Relaxed surfaces of Pt6Ni26BGe30As (Pm)

Miller indices refer to the conventional cell with roughly a = 10.8 Å, b = 6.9 Å, c = 11.8 Å, beta = 89.9°. A slab's termination, or an adsorbate's site, needn't be the most stable one. Unless it was free, the lattice is the bulk crystal's, which may come from another functional.

A (011) slab (2 As, 2 B, 60 Ge, 52 Ni and 12 Pt atoms), relaxed in r2SCAN with the first 49 atoms held:
128
Lattice="10.7316 0 0 0.0546 13.7101 0 0 0 25.3256" pbc="T T F"
Ge 9.08 2.25 10.294
Ni 2.683 0.247 11.046
Ni 8.001 0.253 11.049
Ni 5.399 3.636 11.023
Ni 2.692 7.039 11.009
Ni 8.021 7.005 10.989
Ni 5.366 10.472 11.049
Ni 0.045 3.66 11.069
Ni 5.322 7.573 11.324
Ni 10.748 7.595 11.337
Pt 10.747 10.45 11.258
Ni 2.775 11.058 11.328
Ni 0.023 0.82 11.384
Ni 5.303 0.82 11.383
Ni 2.741 4.22 11.4
Ni 8.077 4.212 11.367
Pt 8.047 11.041 11.353
Ge 6.984 8.925 12.12
Ge 1.849 8.965 12.144
Ge 1.679 2.239 12.22
Ge 7.001 2.217 12.207
Ge 1.055 5.618 12.2
Ge 6.387 5.594 12.174
Ge 1.167 12.541 12.187
Ge 6.341 12.563 12.199
Ge 9.1 7.175 13.106
B 9.556 10.643 13.132
Ge 3.705 0.497 13.205
Ge 9.08 0.559 13.162
Ge 4.358 3.859 13.174
Ge 9.721 3.881 13.187
Ge 3.756 7.25 13.176
As 4.336 10.745 13.192
Pt 10.747 8.91 13.872
Ni 0.045 1.921 14.02
Ni 5.399 1.869 14.021
Ni 2.688 5.275 14.008
Ni 8.018 5.253 13.995
Ni 5.366 8.738 13.992
Pt 8.193 12.074 13.975
Ni 2.777 12.183 14.039
Ni 2.741 2.482 14.35
Ni 5.342 5.8 14.317
Ni 10.737 5.846 14.345
Pt 8.047 9.279 14.343
Ni 8.077 2.45 14.358
Ni 2.775 9.266 14.37
Ni 5.38 12.749 14.373
Pt 0.144 12.792 14.398
As 4.395 0.426 7.212
Ge 8.966 3.983 7.178
Ge 9.022 10.595 7.157
Ge 3.645 3.853 7.309
Ge 4.397 7.244 7.28
Ge 9.796 7.248 7.293
Ge 3.676 10.673 7.296
B 9.689 0.447 7.825
Pt 8.032 1.817 8.096
Ni 8.1 8.631 8.143
Pt 10.733 12.233 8.062
Ni 2.784 1.803 8.164
Pt 10.691 2.363 8.201
Ni 5.315 5.24 8.191
Ni 10.716 5.238 8.2
Ni 2.745 8.637 8.195
Ni 5.337 12.108 8.158
Pt 8.092 12.767 8.213
Ni 5.278 2.474 8.379
Ni 2.779 5.889 8.41
Ni 8.146 5.912 8.417
Ni 5.292 9.286 8.368
Ni 10.69 9.287 8.368
Ni 2.858 12.745 8.36
Ge 7.017 10.655 9.032
Ge 6.233 0.446 9.143
Ge 1.692 3.888 9.124
Ge 7.004 3.932 9.118
Ge 1.046 7.278 9.106
Ge 6.393 7.279 9.075
Ge 1.701 10.69 9.07
Ge 1.153 0.452 9.178
Ge 3.732 2.241 10.242
Ge 4.319 5.608 10.236
Ge 9.702 5.611 10.235
Ge 9.14 8.928 10.155
Ge 3.793 9.028 10.203
Ge 4.328 12.477 10.229
Ge 9.771 12.568 10.329
Ge 6.424 3.848 15.13
Ge 1.071 3.879 15.126
Ge 6.935 7.214 15.119
Ge 1.663 7.281 15.109
Ge 6.975 0.476 15.157
Ge 1.724 0.584 15.219
Ge 1.182 10.735 15.202
Ge 6.374 10.769 15.24
Ge 9.063 5.547 16.245
Ge 3.715 5.654 16.243
Ge 4.36 2.23 16.259
Ge 9.722 2.227 16.283
Ge 4.378 9.081 16.281
Ge 3.774 12.546 16.299
Ge 9.797 9.227 16.353
Ge 9.121 12.54 16.41
Ni 2.634 3.63 16.936
Ni 0.112 0.238 17.032
Ni 5.446 0.226 16.989
Ni 7.955 3.59 16.962
Ni 5.415 7.041 16.983
Ni 2.683 10.518 17.004
Ni 5.393 4.274 17.141
Pt 0.098 7.047 17.097
Ni 2.704 7.72 17.148
Ni 7.973 10.544 17.057
Ni 8.001 0.881 17.174
Ni 0.088 4.264 17.177
Ni 0.14 11.192 17.229
Ni 2.692 0.878 17.253
Pt 8.007 7.735 17.265
Ni 5.415 11.167 17.252
Ge 0.998 2.282 18.061
Ge 6.313 2.256 18.08
Ge 7.048 5.594 18.119
Ge 1.814 12.568 18.094
Ge 7.094 12.579 18.126
Ge 1.842 5.617 18.154
Ge 1.092 9.175 18.182
Ge 6.261 9.172 18.209

A (011) slab (2 As, 2 B, 60 Ge, 52 Ni and 12 Pt atoms), relaxed in r2SCAN with the first 64 atoms held:
128
Lattice="10.7316 0 0 0.0546 13.7101 0 0 0 25.3256" pbc="T T F"
Ge 8.966 3.983 5.928
Ge 9.022 10.595 5.907
As 4.395 0.426 5.962
Ge 4.397 7.244 6.03
Ge 9.796 7.248 6.043
Ge 3.676 10.673 6.046
Ge 3.645 3.853 6.059
B 9.689 0.447 6.575
Pt 8.032 1.817 6.846
Pt 10.733 12.233 6.812
Ni 2.784 1.803 6.914
Ni 5.315 5.24 6.941
Ni 2.745 8.637 6.945
Ni 8.1 8.631 6.893
Ni 5.337 12.108 6.908
Pt 10.691 2.363 6.951
Ni 10.716 5.238 6.95
Pt 8.092 12.767 6.963
Ni 5.278 2.474 7.129
Ni 5.292 9.286 7.118
Ni 10.69 9.287 7.118
Ni 2.858 12.745 7.11
Ni 2.779 5.889 7.16
Ni 8.146 5.912 7.167
Ge 6.393 7.279 7.825
Ge 1.701 10.69 7.82
Ge 7.017 10.655 7.782
Ge 6.233 0.446 7.893
Ge 1.153 0.452 7.928
Ge 1.692 3.888 7.874
Ge 7.004 3.932 7.868
Ge 1.046 7.278 7.856
Ge 9.14 8.928 8.905
Ge 3.732 2.241 8.992
Ge 9.08 2.25 9.044
Ge 4.319 5.608 8.986
Ge 9.702 5.611 8.985
Ge 3.793 9.028 8.953
Ge 4.328 12.477 8.979
Ge 9.771 12.568 9.079
Ni 8.021 7.005 9.739
Ni 2.683 0.247 9.796
Ni 8.001 0.253 9.799
Ni 5.399 3.636 9.773
Ni 0.045 3.66 9.819
Ni 2.692 7.039 9.759
Ni 5.366 10.472 9.799
Pt 10.747 10.45 10.008
Ni 0.023 0.82 10.134
Ni 5.303 0.82 10.133
Ni 2.741 4.22 10.15
Ni 8.077 4.212 10.117
Ni 5.322 7.573 10.074
Ni 10.748 7.595 10.087
Pt 8.047 11.041 10.103
Ni 2.775 11.058 10.078
Ge 6.387 5.594 10.924
Ge 6.984 8.925 10.87
Ge 1.849 8.965 10.894
Ge 1.167 12.541 10.937
Ge 6.341 12.563 10.949
Ge 1.679 2.239 10.97
Ge 7.001 2.217 10.957
Ge 1.055 5.618 10.95
Ge 9.09 0.602 11.916
Ge 4.349 3.931 11.924
Ge 9.705 3.941 11.948
Ge 9.09 7.239 11.861
Ge 3.776 7.316 11.934
B 9.586 10.715 11.909
As 4.341 10.796 11.943
Ge 3.698 0.544 11.959
Pt 10.752 8.953 12.639
Ni 5.376 1.943 12.762
Ni 0.022 1.992 12.803
Ni 8.041 5.338 12.802
Ni 2.698 5.361 12.78
Ni 5.375 8.806 12.786
Pt 8.188 12.148 12.756
Ni 2.786 12.24 12.824
Ni 2.753 2.543 13.067
Ni 8.098 2.49 13.082
Ni 5.332 5.862 13.062
Ni 10.705 5.905 13.059
Ni 2.819 9.317 13.09
Pt 8.073 9.349 13.052
Pt 0.122 12.799 13.132
Ni 5.352 12.789 13.086
Ge 6.949 0.535 13.896
Ge 1.705 0.63 13.943
Ge 1.077 3.946 13.869
Ge 6.434 3.9 13.866
Ge 1.654 7.336 13.859
Ge 6.939 7.285 13.876
Ge 1.206 10.768 13.954
Ge 6.383 10.821 13.993
Ge 4.358 2.294 14.997
Ge 9.717 2.295 15.04
Ge 9.075 5.615 15.016
Ge 3.719 5.725 15.001
Ge 4.379 9.145 15.049
Ge 9.795 9.287 15.106
Ge 3.782 12.608 15.056
Ge 9.117 12.606 15.178
Ni 5.443 0.293 15.742
Ni 2.637 3.696 15.676
Ni 7.951 3.657 15.705
Ni 5.421 7.107 15.741
Ni 0.113 0.303 15.762
Ni 2.687 10.583 15.766
Ni 7.977 10.608 15.807
Ni 7.992 0.949 15.911
Ni 0.097 4.327 15.929
Ni 5.396 4.336 15.877
Pt 0.103 7.114 15.861
Ni 2.702 7.785 15.9
Ni 2.688 0.944 15.977
Pt 8.01 7.799 16.026
Ni 5.422 11.231 16.005
Ni 0.145 11.257 15.965
Ge 1.006 2.342 16.803
Ge 6.309 2.323 16.827
Ge 1.81 12.639 16.836
Ge 1.848 5.679 16.908
Ge 7.045 5.653 16.869
Ge 1.091 9.244 16.939
Ge 7.092 12.648 16.882
Ge 6.267 9.24 16.97

A (011) slab (2 As, 2 B, 60 Ge, 52 Ni and 12 Pt atoms), relaxed in r2SCAN with the first 64 atoms held:
128
Lattice="10.7316 0 0 0.0546 13.7101 0 0 0 25.3256" pbc="T T F"
Ge 1.842 5.617 5.922
Ge 1.092 9.175 5.893
Ge 6.261 9.172 5.866
Ge 7.094 12.579 5.95
Ge 0.998 2.282 6.015
Ge 6.313 2.256 5.996
Ge 7.048 5.594 5.956
Ge 1.814 12.568 5.981
Ni 2.692 0.878 6.823
Pt 8.007 7.735 6.811
Ni 0.14 11.192 6.847
Ni 5.415 11.167 6.824
Ni 8.001 0.881 6.902
Ni 0.088 4.264 6.899
Ni 5.393 4.274 6.934
Ni 2.704 7.72 6.928
Ni 0.112 0.238 7.044
Pt 0.098 7.047 6.978
Ni 7.973 10.544 7.018
Ni 5.446 0.226 7.086
Ni 2.634 3.63 7.14
Ni 7.955 3.59 7.113
Ni 5.415 7.041 7.093
Ni 2.683 10.518 7.072
Ge 9.797 9.227 7.722
Ge 9.121 12.54 7.666
Ge 4.36 2.23 7.817
Ge 9.722 2.227 7.793
Ge 9.063 5.547 7.831
Ge 3.715 5.654 7.833
Ge 4.378 9.081 7.795
Ge 3.774 12.546 7.776
Ge 6.374 10.769 8.835
Ge 6.975 0.476 8.918
Ge 1.724 0.584 8.857
Ge 6.424 3.848 8.946
Ge 1.071 3.879 8.95
Ge 1.182 10.735 8.874
Ge 6.935 7.214 8.956
Ge 1.663 7.281 8.967
Ni 8.077 2.45 9.718
Ni 2.741 2.482 9.726
Ni 10.737 5.846 9.731
Ni 2.775 9.266 9.705
Pt 8.047 9.279 9.733
Ni 5.38 12.749 9.703
Pt 0.144 12.792 9.677
Ni 5.342 5.8 9.758
Ni 2.777 12.183 10.036
Ni 0.045 1.921 10.055
Ni 5.399 1.869 10.054
Ni 2.688 5.275 10.068
Ni 8.018 5.253 10.08
Ni 5.366 8.738 10.083
Pt 8.193 12.074 10.1
Pt 10.747 8.91 10.204
Ge 3.705 0.497 10.87
Ge 9.08 0.559 10.913
Ge 4.358 3.859 10.902
Ge 9.721 3.881 10.889
Ge 3.756 7.25 10.9
B 9.556 10.643 10.943
As 4.336 10.745 10.883
Ge 9.1 7.175 10.97
Ge 1.66 2.168 11.873
Ge 6.992 2.17 11.883
Ge 6.393 5.533 11.9
Ge 1.071 5.563 11.88
Ge 1.848 8.914 11.928
Ge 1.156 12.492 11.882
Ge 6.359 12.517 11.89
Ge 6.973 8.869 11.951
Ni 2.699 4.13 12.737
Ni 0.042 7.52 12.743
Pt 8.03 10.961 12.747
Ni 0.008 0.744 12.78
Ni 5.33 0.747 12.751
Ni 8.059 4.15 12.75
Ni 5.342 7.492 12.769
Pt 10.756 10.407 12.756
Ni 2.755 10.991 12.76
Ni 2.646 0.198 12.982
Ni 8.005 0.223 13.009
Ni 0.071 3.607 12.986
Ni 5.406 3.578 13.042
Ni 2.678 6.993 13.045
Ni 5.394 10.452 12.997
Ni 7.999 6.957 13.056
Ge 3.734 2.171 13.84
Ge 9.114 2.212 13.755
Ge 4.304 5.546 13.833
Ge 9.698 5.56 13.832
Ge 4.306 12.431 13.843
Ge 9.752 12.495 13.756
Ge 9.162 8.866 13.908
Ge 3.819 8.981 13.856
Ge 1.167 0.381 14.922
Ge 6.237 0.373 14.96
Ge 1.689 3.819 14.977
Ge 7 3.863 14.967
Ge 1.048 7.212 14.97
Ge 6.396 7.212 15.002
Ge 1.703 10.62 15.002
Ge 7.015 10.587 15.058
Ni 8.147 5.844 15.649
Ni 5.277 2.407 15.699
Ni 2.779 5.823 15.664
Ni 5.294 9.216 15.711
Ni 10.693 9.219 15.705
Ni 2.86 12.67 15.734
Ni 2.79 1.737 15.929
Pt 10.695 2.296 15.887
Ni 5.311 5.174 15.877
Ni 10.711 5.174 15.87
Ni 2.754 8.568 15.86
Ni 8.107 8.56 15.918
Ni 5.33 12.034 15.912
Pt 8.099 12.696 15.873
Pt 8.043 1.75 15.957
Pt 10.738 12.155 16.013
B 9.698 0.379 16.247
Ge 3.651 3.79 16.776
Ge 4.396 7.176 16.793
Ge 9.795 7.179 16.78
Ge 3.675 10.595 16.784
As 4.397 0.352 16.874
Ge 8.968 3.913 16.895
Ge 9.027 10.52 16.921

A (011) slab with H2O added as an adsorbate (2 As, 2 B, 60 Ge, 2 H, 52 Ni, 1 O and 12 Pt atoms), relaxed in r2SCAN with the first 64 atoms held:
131
Lattice="10.7316 0 0 0.0546 13.7101 0 0 0 25.3256" pbc="T T F"
Ge 1.842 5.617 5.922
Ge 1.092 9.175 5.893
Ge 6.261 9.172 5.866
Ge 7.094 12.579 5.95
Ge 0.998 2.282 6.015
Ge 6.313 2.256 5.996
Ge 7.048 5.594 5.956
Ge 1.814 12.568 5.981
Ni 2.692 0.878 6.823
Pt 8.007 7.735 6.811
Ni 0.14 11.192 6.847
Ni 5.415 11.167 6.824
Ni 8.001 0.881 6.902
Ni 0.088 4.264 6.899
Ni 5.393 4.274 6.934
Ni 2.704 7.72 6.928
Ni 0.112 0.238 7.044
Pt 0.098 7.047 6.978
Ni 7.973 10.544 7.018
Ni 5.446 0.226 7.086
Ni 2.634 3.63 7.14
Ni 7.955 3.59 7.113
Ni 5.415 7.041 7.093
Ni 2.683 10.518 7.072
Ge 9.797 9.227 7.722
Ge 9.121 12.54 7.666
Ge 4.36 2.23 7.817
Ge 9.722 2.227 7.793
Ge 9.063 5.547 7.831
Ge 3.715 5.654 7.833
Ge 4.378 9.081 7.795
Ge 3.774 12.546 7.776
Ge 6.374 10.769 8.835
Ge 6.975 0.476 8.918
Ge 1.724 0.584 8.857
Ge 6.424 3.848 8.946
Ge 1.071 3.879 8.95
Ge 1.182 10.735 8.874
Ge 6.935 7.214 8.956
Ge 1.663 7.281 8.967
Ni 8.077 2.45 9.718
Ni 2.741 2.482 9.726
Ni 10.737 5.846 9.731
Ni 2.775 9.266 9.705
Pt 8.047 9.279 9.733
Ni 5.38 12.749 9.703
Pt 0.144 12.792 9.677
Ni 5.342 5.8 9.758
Ni 2.777 12.183 10.036
Ni 0.045 1.921 10.055
Ni 5.399 1.869 10.054
Ni 2.688 5.275 10.068
Ni 8.018 5.253 10.08
Ni 5.366 8.738 10.083
Pt 8.193 12.074 10.1
Pt 10.747 8.91 10.204
Ge 3.705 0.497 10.87
Ge 9.08 0.559 10.913
Ge 4.358 3.859 10.902
Ge 9.721 3.881 10.889
Ge 3.756 7.25 10.9
B 9.556 10.643 10.943
As 4.336 10.745 10.883
Ge 9.1 7.175 10.97
Ge 1.657 2.167 11.874
Ge 6.993 2.171 11.877
Ge 6.395 5.528 11.896
Ge 1.067 5.559 11.879
Ge 1.842 8.915 11.928
Ge 6.976 8.87 11.949
Ge 1.151 12.499 11.888
Ge 6.359 12.517 11.887
Ni 5.331 0.748 12.748
Ni 2.707 4.136 12.719
Ni 8.059 4.15 12.746
Ni 0.041 7.521 12.746
Ni 2.757 10.991 12.748
Ni 0.008 0.75 12.791
Ni 5.347 7.489 12.765
Pt 10.752 10.417 12.76
Pt 8.027 10.964 12.75
Ni 2.641 0.197 12.999
Ni 7.994 0.225 13
Ni 0.071 3.605 12.987
Ni 5.411 3.574 13.039
Ni 2.681 6.991 13.039
Ni 5.395 10.45 12.995
Ni 7.996 6.957 13.056
Ge 3.734 2.173 13.831
Ge 9.109 2.208 13.756
Ge 4.305 5.542 13.836
Ge 9.694 5.557 13.83
Ge 4.304 12.43 13.844
Ge 9.732 12.51 13.773
Ge 9.16 8.867 13.91
Ge 3.827 8.975 13.858
Ge 1.712 3.839 14.949
Ge 1.11 0.355 14.962
Ge 6.26 0.36 14.955
Ge 7.003 3.855 14.966
Ge 1.055 7.205 14.973
Ge 6.396 7.206 15.001
Ge 1.737 10.583 14.981
Ge 7.026 10.586 15.067
Ni 8.146 5.836 15.65
Ni 5.278 2.391 15.685
Ni 2.79 5.824 15.676
Ni 5.301 9.214 15.711
Ni 10.698 9.208 15.701
Ni 2.853 12.663 15.732
Pt 10.714 2.347 15.824
Ni 2.78 1.727 15.909
Ni 5.312 5.165 15.877
Ni 10.714 5.173 15.862
Ni 2.769 8.554 15.864
Ni 8.105 8.555 15.919
Ni 5.333 12.029 15.904
Pt 8.125 12.69 15.886
Pt 8.053 1.743 15.95
Pt 10.767 12.059 15.973
B 9.693 0.374 16.524
Ge 3.651 3.774 16.78
Ge 4.416 7.17 16.808
Ge 9.799 7.174 16.772
Ge 3.681 10.589 16.797
As 4.391 0.349 16.859
Ge 8.973 3.903 16.892
Ge 9.03 10.51 16.937
O 10.028 0.421 18.11
H 10.601 1.206 18.224
H 10.588 13.328 18.336

A (011) slab with H2O added as an adsorbate (2 As, 2 B, 60 Ge, 2 H, 52 Ni, 1 O and 12 Pt atoms), relaxed in r2SCAN with the first 64 atoms held:
131
Lattice="10.7316 0 0 0.0546 13.7101 0 0 0 25.3256" pbc="T T F"
Ge 8.966 3.983 5.928
Ge 9.022 10.595 5.907
As 4.395 0.426 5.962
Ge 4.397 7.244 6.03
Ge 9.796 7.248 6.043
Ge 3.676 10.673 6.046
Ge 3.645 3.853 6.059
B 9.689 0.447 6.575
Pt 8.032 1.817 6.846
Pt 10.733 12.233 6.812
Ni 2.784 1.803 6.914
Ni 5.315 5.24 6.941
Ni 2.745 8.637 6.945
Ni 8.1 8.631 6.893
Ni 5.337 12.108 6.908
Pt 10.691 2.363 6.951
Ni 10.716 5.238 6.95
Pt 8.092 12.767 6.963
Ni 5.278 2.474 7.129
Ni 5.292 9.286 7.118
Ni 10.69 9.287 7.118
Ni 2.858 12.745 7.11
Ni 2.779 5.889 7.16
Ni 8.146 5.912 7.167
Ge 6.393 7.279 7.825
Ge 1.701 10.69 7.82
Ge 7.017 10.655 7.782
Ge 6.233 0.446 7.893
Ge 1.153 0.452 7.928
Ge 1.692 3.888 7.874
Ge 7.004 3.932 7.868
Ge 1.046 7.278 7.856
Ge 9.14 8.928 8.905
Ge 3.732 2.241 8.992
Ge 9.08 2.25 9.044
Ge 4.319 5.608 8.986
Ge 9.702 5.611 8.985
Ge 3.793 9.028 8.953
Ge 4.328 12.477 8.979
Ge 9.771 12.568 9.079
Ni 8.021 7.005 9.739
Ni 2.683 0.247 9.796
Ni 8.001 0.253 9.799
Ni 5.399 3.636 9.773
Ni 0.045 3.66 9.819
Ni 2.692 7.039 9.759
Ni 5.366 10.472 9.799
Pt 10.747 10.45 10.008
Ni 0.023 0.82 10.134
Ni 5.303 0.82 10.133
Ni 2.741 4.22 10.15
Ni 8.077 4.212 10.117
Ni 5.322 7.573 10.074
Ni 10.748 7.595 10.087
Pt 8.047 11.041 10.103
Ni 2.775 11.058 10.078
Ge 6.387 5.594 10.924
Ge 6.984 8.925 10.87
Ge 1.849 8.965 10.894
Ge 1.167 12.541 10.937
Ge 6.341 12.563 10.949
Ge 1.679 2.239 10.97
Ge 7.001 2.217 10.957
Ge 1.055 5.618 10.95
Ge 9.109 0.602 11.916
Ge 4.355 3.934 11.918
Ge 9.708 3.941 11.946
Ge 9.084 7.232 11.858
Ge 3.775 7.317 11.934
B 9.554 10.678 11.875
Ge 3.689 0.552 11.967
As 4.333 10.802 11.951
Pt 10.747 8.943 12.631
Pt 8.221 12.139 12.742
Ni 5.373 1.939 12.76
Ni 0.043 1.994 12.807
Ni 8.036 5.332 12.798
Ni 2.701 5.358 12.778
Ni 5.372 8.808 12.786
Ni 2.796 12.258 12.858
Ni 8.103 2.491 13.071
Ni 2.759 2.558 13.054
Ni 5.326 5.863 13.058
Ni 10.701 5.91 13.055
Ni 2.817 9.317 13.093
Pt 8.066 9.341 13.051
Ni 5.349 12.793 13.085
Pt 0.165 12.855 13.162
Ge 6.966 0.532 13.877
Ge 6.43 3.896 13.867
Ge 1.073 3.951 13.856
Ge 1.654 7.334 13.856
Ge 6.93 7.278 13.88
Ge 1.185 10.774 13.929
Ge 1.743 0.673 14.04
Ge 6.39 10.829 13.992
Ge 4.344 2.28 14.993
Ge 9.706 2.296 15.012
Ge 9.056 5.618 15.006
Ge 3.719 5.722 14.998
Ge 4.381 9.147 15.051
Ge 9.78 9.261 15.092
Ge 3.777 12.606 15.086
Ge 9.107 12.608 15.155
Ni 5.472 0.275 15.694
Ni 2.622 3.695 15.659
Ni 7.951 3.657 15.696
Ni 5.415 7.106 15.745
Ni 2.665 10.568 15.738
Ni 0.096 0.303 15.804
Pt 0.098 7.101 15.848
Ni 7.982 10.603 15.808
Ni 8.004 0.942 15.903
Ni 0.079 4.339 15.906
Ni 5.389 4.328 15.877
Ni 2.697 7.786 15.894
Ni 0.093 11.224 15.933
Pt 7.998 7.787 16.033
Ni 5.431 11.233 16.007
Ni 2.69 0.932 16.131
Ge 6.328 2.319 16.817
Ge 0.929 2.365 16.8
Ge 1.738 12.551 16.826
Ge 7.034 5.639 16.877
Ge 1.845 5.671 16.899
Ge 1.072 9.226 16.938
Ge 7.104 12.65 16.886
Ge 6.269 9.242 16.973
O 3.442 1.123 18.19
H 4.137 1.803 18.151
H 3.918 0.307 18.395

A (011) slab with NH3 added as an adsorbate (2 As, 2 B, 60 Ge, 3 H, 1 N, 52 Ni and 12 Pt atoms), relaxed in r2SCAN with the first 64 atoms held:
132
Lattice="10.7316 0 0 0.0546 13.7101 0 0 0 25.3256" pbc="T T F"
Ge 1.842 5.617 5.922
Ge 1.092 9.175 5.893
Ge 6.261 9.172 5.866
Ge 7.094 12.579 5.95
Ge 0.998 2.282 6.015
Ge 6.313 2.256 5.996
Ge 7.048 5.594 5.956
Ge 1.814 12.568 5.981
Ni 2.692 0.878 6.823
Pt 8.007 7.735 6.811
Ni 0.14 11.192 6.847
Ni 5.415 11.167 6.824
Ni 8.001 0.881 6.902
Ni 0.088 4.264 6.899
Ni 5.393 4.274 6.934
Ni 2.704 7.72 6.928
Ni 0.112 0.238 7.044
Pt 0.098 7.047 6.978
Ni 7.973 10.544 7.018
Ni 5.446 0.226 7.086
Ni 2.634 3.63 7.14
Ni 7.955 3.59 7.113
Ni 5.415 7.041 7.093
Ni 2.683 10.518 7.072
Ge 9.797 9.227 7.722
Ge 9.121 12.54 7.666
Ge 4.36 2.23 7.817
Ge 9.722 2.227 7.793
Ge 9.063 5.547 7.831
Ge 3.715 5.654 7.833
Ge 4.378 9.081 7.795
Ge 3.774 12.546 7.776
Ge 6.374 10.769 8.835
Ge 6.975 0.476 8.918
Ge 1.724 0.584 8.857
Ge 6.424 3.848 8.946
Ge 1.071 3.879 8.95
Ge 1.182 10.735 8.874
Ge 6.935 7.214 8.956
Ge 1.663 7.281 8.967
Ni 8.077 2.45 9.718
Ni 2.741 2.482 9.726
Ni 10.737 5.846 9.731
Ni 2.775 9.266 9.705
Pt 8.047 9.279 9.733
Ni 5.38 12.749 9.703
Pt 0.144 12.792 9.677
Ni 5.342 5.8 9.758
Ni 2.777 12.183 10.036
Ni 0.045 1.921 10.055
Ni 5.399 1.869 10.054
Ni 2.688 5.275 10.068
Ni 8.018 5.253 10.08
Ni 5.366 8.738 10.083
Pt 8.193 12.074 10.1
Pt 10.747 8.91 10.204
Ge 3.705 0.497 10.87
Ge 9.08 0.559 10.913
Ge 4.358 3.859 10.902
Ge 9.721 3.881 10.889
Ge 3.756 7.25 10.9
B 9.556 10.643 10.943
As 4.336 10.745 10.883
Ge 9.1 7.175 10.97
Ge 1.658 2.165 11.874
Ge 6.994 2.17 11.877
Ge 6.396 5.527 11.896
Ge 1.067 5.56 11.878
Ge 1.842 8.914 11.927
Ge 6.975 8.87 11.949
Ge 1.153 12.497 11.887
Ge 6.361 12.515 11.887
Ni 5.331 0.747 12.746
Ni 2.708 4.136 12.715
Ni 8.06 4.147 12.746
Ni 0.041 7.52 12.745
Ni 2.758 10.989 12.747
Ni 0.009 0.746 12.787
Ni 5.347 7.488 12.765
Pt 10.753 10.416 12.757
Pt 8.028 10.962 12.753
Ni 2.639 0.197 13.003
Ni 7.994 0.226 13.001
Ni 0.072 3.606 12.984
Ni 5.413 3.573 13.038
Ni 2.681 6.99 13.039
Ni 5.396 10.449 12.995
Ni 7.996 6.957 13.057
Ge 3.735 2.173 13.828
Ge 9.117 2.205 13.758
Ge 4.305 5.54 13.834
Ge 9.694 5.556 13.828
Ge 4.304 12.43 13.841
Ge 9.732 12.511 13.777
Ge 9.161 8.865 13.908
Ge 3.827 8.974 13.858
Ge 1.713 3.841 14.944
Ge 1.095 0.355 14.97
Ge 6.26 0.357 14.953
Ge 7.004 3.85 14.966
Ge 1.053 7.203 14.974
Ge 6.395 7.203 15
Ge 1.736 10.578 14.976
Ge 7.027 10.586 15.069
Ni 8.144 5.831 15.649
Ni 5.276 2.387 15.684
Ni 2.79 5.823 15.674
Ni 5.301 9.213 15.712
Ni 10.694 9.206 15.703
Ni 2.849 12.662 15.724
Pt 10.71 2.355 15.811
Ni 2.777 1.726 15.9
Pt 8.05 1.739 15.946
Ni 5.312 5.162 15.876
Ni 10.71 5.171 15.861
Ni 2.769 8.552 15.863
Ni 8.104 8.553 15.918
Ni 5.331 12.029 15.903
Pt 8.124 12.689 15.885
Pt 10.769 12.054 15.966
B 9.701 0.38 16.567
Ge 3.649 3.771 16.778
Ge 4.416 7.168 16.807
Ge 9.797 7.169 16.771
Ge 3.677 10.588 16.795
As 4.382 0.347 16.856
Ge 8.972 3.898 16.896
Ge 9.031 10.508 16.938
N 10.003 0.398 18.15
H 0.277 0.364 18.317
H 9.64 1.255 18.568
H 9.626 13.304 18.605
